Relaxed structures: SrSnF6

In SrSnF6, every Sn atom was replaced by Zr or Pb. Each began in the structure of SrSnF6, and the atoms and the lattice relaxed within its symmetry.

SrSnF6 (R-3), relaxed in SG4 (VASP):
{"group": "R-3", "cell": {"a": 6.184, "c": 15.214}, "sites": [["F", "18f", 0.0325, 0.4871, 0.242], ["Sn", "3b", 0, 0, 0.5], ["Sr", "3a", 0, 0, 0]]}

SrSnF6 (R-3), relaxed in r2SCAN (our DFT code):
{"group": "R-3", "cell": {"a": 6.099, "c": 15.184}, "sites": [["F", "18f", 0.0345, 0.5684, 0.2416], ["Sn", "3b", 0, 0, 0.5], ["Sr", "3a", 0, 0, 0]]}

SrSnF6 (R-3), relaxed in r2SCAN0 (VASP):
{"group": "R-3", "cell": {"a": 6.083, "c": 15.073}, "sites": [["F", "18f", 0.0355, 0.5701, 0.2417], ["Sn", "3b", 0, 0, 0.5], ["Sr", "3a", 0, 0, 0]]}

SrZrF6 (Fm-3m), relaxed in SG4 (VASP):
{"group": "Fm-3m", "cell": {"a": 8.864}, "sites": [["F", "24e", 0, 0, 0.2727], ["Sr", "4a", 0, 0, 0], ["Zr", "4b", 0, 0, 0.5]]}

SrZrF6 (started in Fm-3m), relaxed in optB88-vdW (CP2K):
{"group": "R-3m", "cell": {"a": 6.315, "c": 15.429}, "sites": [["F", "18h", 0.03, 0.515, 0.2427], ["Sr", "3a", 0, 0, 0], ["Zr", "3b", 0, 0, 0.5]]}

SrPbF6 (R-3), relaxed in PBEsol (our DFT code) (doubtful):
{"group": "R-3", "cell": {"a": 6.196, "c": 15.485}, "sites": [["F", "18f", 0.0247, 0.5709, 0.2442], ["Pb", "3b", 0, 0, 0.5], ["Sr", "3a", 0, 0, 0]]}

SrPbF6 (R-3), relaxed in SG4 (VASP):
{"group": "R-3", "cell": {"a": 6.217, "c": 15.568}, "sites": [["F", "18f", 0.0254, 0.4523, 0.244], ["Pb", "3b", 0, 0, 0.5], ["Sr", "3a", 0, 0, 0]]}

SrPbF6 (R-3), relaxed in r2SCAN (our DFT code):
{"group": "R-3", "cell": {"a": 5.885, "c": 15.797}, "sites": [["F", "18f", 0.0282, 0.4049, 0.2432], ["Pb", "3b", 0, 0, 0.5], ["Sr", "3a", 0, 0, 0]]}

SrPbF6 (R-3), relaxed in r2SCAN0 (VASP):
{"group": "R-3", "cell": {"a": 6.165, "c": 15.366}, "sites": [["F", "18f", 0.0283, 0.4503, 0.2436], ["Pb", "3b", 0, 0, 0.5], ["Sr", "3a", 0, 0, 0]]}

SrPbF6 (R-3), held on the lattice of SrSnF6, relaxed in PBEsol (our DFT code) (doubtful):
{"group": "R-3", "cell": {"a": 6.157, "c": 15.143}, "sites": [["F", "18f", 0.0273, 0.5926, 0.2451], ["Pb", "3b", 0, 0, 0.5], ["Sr", "3a", 0, 0, 0]]}

SrPbF6 (R-3), held on the lattice of SrSnF6, relaxed in SG4 (VASP):
{"group": "R-3", "cell": {"a": 6.194, "c": 15.215}, "sites": [["F", "18f", 0.0277, 0.4374, 0.2449], ["Pb", "3b", 0, 0, 0.5], ["Sr", "3a", 0, 0, 0]]}

SrPbF6 (R-3), held on the lattice of SrSnF6, relaxed in r2SCAN0 (VASP):
{"group": "R-3", "cell": {"a": 6.108, "c": 15.068}, "sites": [["F", "18f", 0.0312, 0.6012, 0.2446], ["Pb", "3b", 0, 0, 0.5], ["Sr", "3a", 0, 0, 0]]}

SrPbF6 (R-3), held on the lattice of SrSnF6, relaxed in HSE06 (our DFT code):
{"group": "R-3", "cell": {"a": 6.179, "c": 15.197}, "sites": [["F", "18f", 0.0293, 0.4428, 0.2443], ["Pb", "3b", 0, 0, 0.5], ["Sr", "3a", 0, 0, 0]]}

SrPbF6 (R-3), held on the lattice of SrSnF6, relaxed in optB88-vdW (CP2K):
{"group": "R-3", "cell": {"a": 6.254, "c": 15.315}, "sites": [["F", "18f", 0.0289, 0.6, 0.2453], ["Pb", "3b", 0, 0, 0.5], ["Sr", "3a", 0, 0, 0]]}
